Relaxed structures: Pm-3m RuAl(110) on I4/mmm Sr2TiO4(001)

6 cells of RuAl(110) on 5 of Sr2TiO4(001), with [001] along [2-10]; the film is strained by +3.0% and −2.9% in the plane and +0.5% along its normal. The learned potential PET-MAD placed the film on the substrate, for up to three pairs of terminations. DFT then relaxed up to 6 Å on each side of the interface, with the rest of the substrate held and the rest of the film rigid, and the same atoms of each slab alone.

The interface (36 Al, 60 O, 36 Ru, 30 Sr and 15 Ti atoms), relaxed in r2SCAN+rVV10:
177
Lattice="3.8813 7.7626 0 -7.7626 3.8813 0 0 0 43.2" pbc="T T F"
O -3.888 3.88 6.789
O -0.007 3.88 6.789
O -3.888 7.762 6.789
O -0.007 7.762 6.789
O 3.874 7.762 6.789
Sr -1.936 1.946 6.956
Sr -5.817 5.828 6.956
Sr -1.936 5.828 6.956
Sr 1.946 5.828 6.956
Sr -1.936 9.709 6.956
Ti 0.002 0.004 8.729
O -3.884 1.941 8.741
O -0.003 1.942 8.741
O -5.825 3.882 8.743
Ti -3.879 3.885 8.729
O -1.944 3.882 8.743
Ti 0.002 3.885 8.729
O 1.937 3.883 8.743
O -3.884 5.823 8.741
O -0.003 5.823 8.741
Ti -3.879 7.767 8.729
O -1.944 7.764 8.743
Ti 0.002 7.767 8.729
O 1.937 7.764 8.743
O -3.884 9.704 8.741
Sr -1.939 1.944 10.588
Sr -5.82 5.825 10.588
Sr -1.939 5.825 10.588
Sr 1.942 5.825 10.588
Sr -1.939 9.706 10.588
O -3.886 3.882 10.742
O -0.005 3.882 10.742
O -3.886 7.764 10.742
O -0.005 7.763 10.742
O 3.876 7.763 10.742
O -1.941 1.941 13.055
O -5.822 5.822 13.055
O -1.941 5.822 13.055
O 1.941 5.822 13.055
O -1.941 9.703 13.055
Sr 0 0 13.214
Sr -3.881 3.881 13.214
Sr 0 3.881 13.214
Sr -3.881 7.763 13.214
Sr 0 7.763 13.214
O -3.881 1.941 15.045
Ti -1.941 1.941 15.045
O 0 1.941 15.045
O -5.822 3.881 15.045
O -1.941 3.881 15.045
O 1.941 3.881 15.045
Ti -5.822 5.822 15.045
O -3.881 5.822 15.045
Ti -1.941 5.822 15.045
O 0 5.822 15.045
Ti 1.941 5.822 15.045
O -1.941 7.763 15.045
O 1.941 7.763 15.045
O -3.881 9.703 15.045
Ti -1.941 9.703 15.045
Sr 0 0 16.876
Sr -3.881 3.881 16.876
Sr 0 3.881 16.876
Sr -3.881 7.763 16.876
Sr 0 7.763 16.876
O -1.941 1.941 17.035
O -5.822 5.822 17.035
O -1.941 5.822 17.035
O 1.941 5.822 17.035
O -1.941 9.703 17.035
O 0.018 0.047 19.291
O -3.892 7.676 19.341
O -0.04 7.757 19.294
O -3.792 3.941 19.378
O -0.075 3.861 19.37
Sr -1.931 1.903 19.493
Sr -5.818 5.818 19.501
Sr 1.954 5.841 19.489
Sr -1.95 5.868 19.506
Sr -1.979 9.657 19.493
O 1.942 7.766 21.248
O -3.892 9.692 21.231
Ti 0.001 0.006 21.325
O -3.879 1.956 21.267
O -5.798 3.879 21.26
Ti -3.885 3.87 21.272
Ti 0.008 3.876 21.278
O 1.918 3.87 21.267
O -0.007 5.806 21.308
O -1.968 7.749 21.328
Ti -0.007 7.765 21.324
O -0.011 1.961 21.363
Ti -3.908 7.745 21.38
O -1.939 3.881 21.512
O -3.878 5.792 21.461
Sr 1.978 5.887 23.071
Sr -2.014 9.673 23.081
Sr -2.016 1.91 23.168
Sr -5.838 5.752 23.192
Sr -1.841 5.839 23.188
O 0.014 7.792 23.183
O -3.845 11.585 23.19
O -3.998 7.872 23.313
O -4.074 3.695 23.513
O 0.226 3.957 23.469
Al 0.52 4.045 25.308
Al -4.295 3.537 25.368
Ru -4.39 8.017 25.643
Ru -2.959 10.859 25.946
Ru 0.775 8.71 26.048
Al -0.495 1.381 26.076
Ru -1.837 3.628 26.106
Al -2.978 5.927 26.146
Ru -0.388 6.384 26.103
Al 2.281 6.489 26.123
Al -1.885 8.581 26.104
Ru -5.685 5.821 26.172
Ru 0.233 2.731 28.043
Al -3.71 9.479 28.025
Al -6.314 4.291 28.14
Ru -3.739 4.59 28.067
Al -1.134 4.965 28.141
Ru 1.448 5.212 28.06
Ru 2.767 7.859 28.144
Ru -1.1 9.861 28.063
Al -2.391 2.331 28.154
Al -4.917 6.925 28.195
Ru -2.4 7.24 28.154
Al 0.192 7.558 28.218
Al -0.457 1.425 30.2
Al -4.366 3.341 30.216
Ru -1.772 3.666 30.226
Al 0.818 3.986 30.218
Ru -5.65 5.607 30.23
Al -3.074 5.91 30.206
Ru -0.483 6.248 30.237
Al 2.091 6.551 30.197
Ru -4.336 8.217 30.215
Al -1.74 8.55 30.208
Ru -3.079 10.772 30.208
Ru 0.834 8.848 30.25
Al -2.418 2.376 32.321
Ru 0.171 2.7 32.335
Al -6.299 4.317 32.321
Ru -3.711 4.641 32.335
Al -1.124 4.964 32.321
Ru 1.465 5.287 32.335
Al -5.005 6.904 32.321
Ru -2.417 7.228 32.335
Al 0.17 7.551 32.321
Ru 2.758 7.875 32.335
Al -3.712 9.492 32.321
Ru -1.123 9.816 32.335
Al -0.476 1.406 34.44
Al -4.357 3.347 34.44
Ru -1.769 3.67 34.418
Al 0.818 3.994 34.44
Ru -5.651 5.611 34.418
Al -3.064 5.934 34.44
Ru -0.475 6.258 34.418
Al 2.111 6.581 34.44
Ru -4.357 8.198 34.418
Al -1.77 8.522 34.44
Ru 0.818 8.845 34.418
Ru -3.063 10.786 34.418
Al -2.416 2.378 36.516
Ru 0.174 2.701 36.519
Al -6.297 4.319 36.516
Ru -3.708 4.641 36.519
Al -1.122 4.966 36.516
Ru 1.468 5.288 36.519
Al -5.003 6.906 36.516
Ru -2.414 7.229 36.519
Al 0.172 7.553 36.516
Ru 2.761 7.876 36.519
Al -3.709 9.494 36.516
Ru -1.12 9.817 36.519

The strained slab of Pm-3m RuAl(110) alone (36 Al and 36 Ru atoms), relaxed in r2SCAN+rVV10:
72
Lattice="3.8813 7.7626 0 -7.7626 3.8813 0 0 0 24" pbc="T T F"
Al -0.491 1.39 6.712
Al -4.372 3.331 6.712
Al 0.803 3.978 6.712
Al -3.079 5.919 6.712
Al 2.096 6.566 6.712
Al -1.785 8.506 6.712
Ru -1.785 3.654 6.763
Ru -5.666 5.595 6.763
Ru -0.491 6.242 6.763
Ru -4.372 8.183 6.763
Ru 0.803 8.829 6.763
Ru -3.079 10.77 6.763
Ru 0.155 2.684 8.83
Ru -3.726 4.625 8.83
Ru 1.449 5.272 8.83
Ru -2.432 7.212 8.83
Ru 2.743 7.859 8.83
Ru -1.138 9.8 8.83
Al -2.432 2.361 8.855
Al -6.313 4.301 8.855
Al -1.138 4.948 8.855
Al -5.019 6.889 8.855
Al 0.156 7.536 8.855
Al -3.726 9.476 8.855
Al -0.492 1.391 10.933
Al -4.373 3.331 10.933
Ru -1.785 3.654 10.947
Al 0.802 3.978 10.933
Ru -5.667 5.595 10.947
Al -3.079 5.919 10.933
Ru -0.492 6.242 10.947
Al 2.096 6.566 10.933
Ru -4.373 8.183 10.947
Al -1.785 8.506 10.933
Ru 0.802 8.829 10.947
Ru -3.079 10.77 10.947
Al -2.433 2.361 13.046
Al -6.314 4.301 13.046
Al -1.139 4.948 13.046
Al -5.021 6.889 13.046
Al 0.154 7.536 13.046
Al -3.727 9.476 13.046
Ru 0.155 2.684 13.06
Ru -3.726 4.625 13.06
Ru 1.449 5.272 13.06
Ru -2.432 7.212 13.06
Ru 2.743 7.859 13.06
Ru -1.138 9.8 13.06
Ru -1.785 3.655 15.143
Ru -5.666 5.595 15.143
Ru -0.491 6.242 15.143
Ru -4.372 8.183 15.143
Ru 0.803 8.83 15.143
Ru -3.078 10.771 15.143
Al -0.491 1.39 15.165
Al -4.373 3.331 15.165
Al 0.802 3.978 15.165
Al -3.079 5.919 15.165
Al 2.096 6.566 15.165
Al -1.785 8.506 15.165
Al -2.431 2.363 17.241
Ru 0.158 2.685 17.244
Al -6.312 4.303 17.241
Ru -3.723 4.626 17.244
Al -1.137 4.95 17.241
Ru 1.452 5.273 17.244
Al -5.018 6.891 17.241
Ru -2.429 7.213 17.244
Al 0.157 7.538 17.241
Ru 2.746 7.86 17.244
Al -3.725 9.478 17.241
Ru -1.135 9.801 17.244
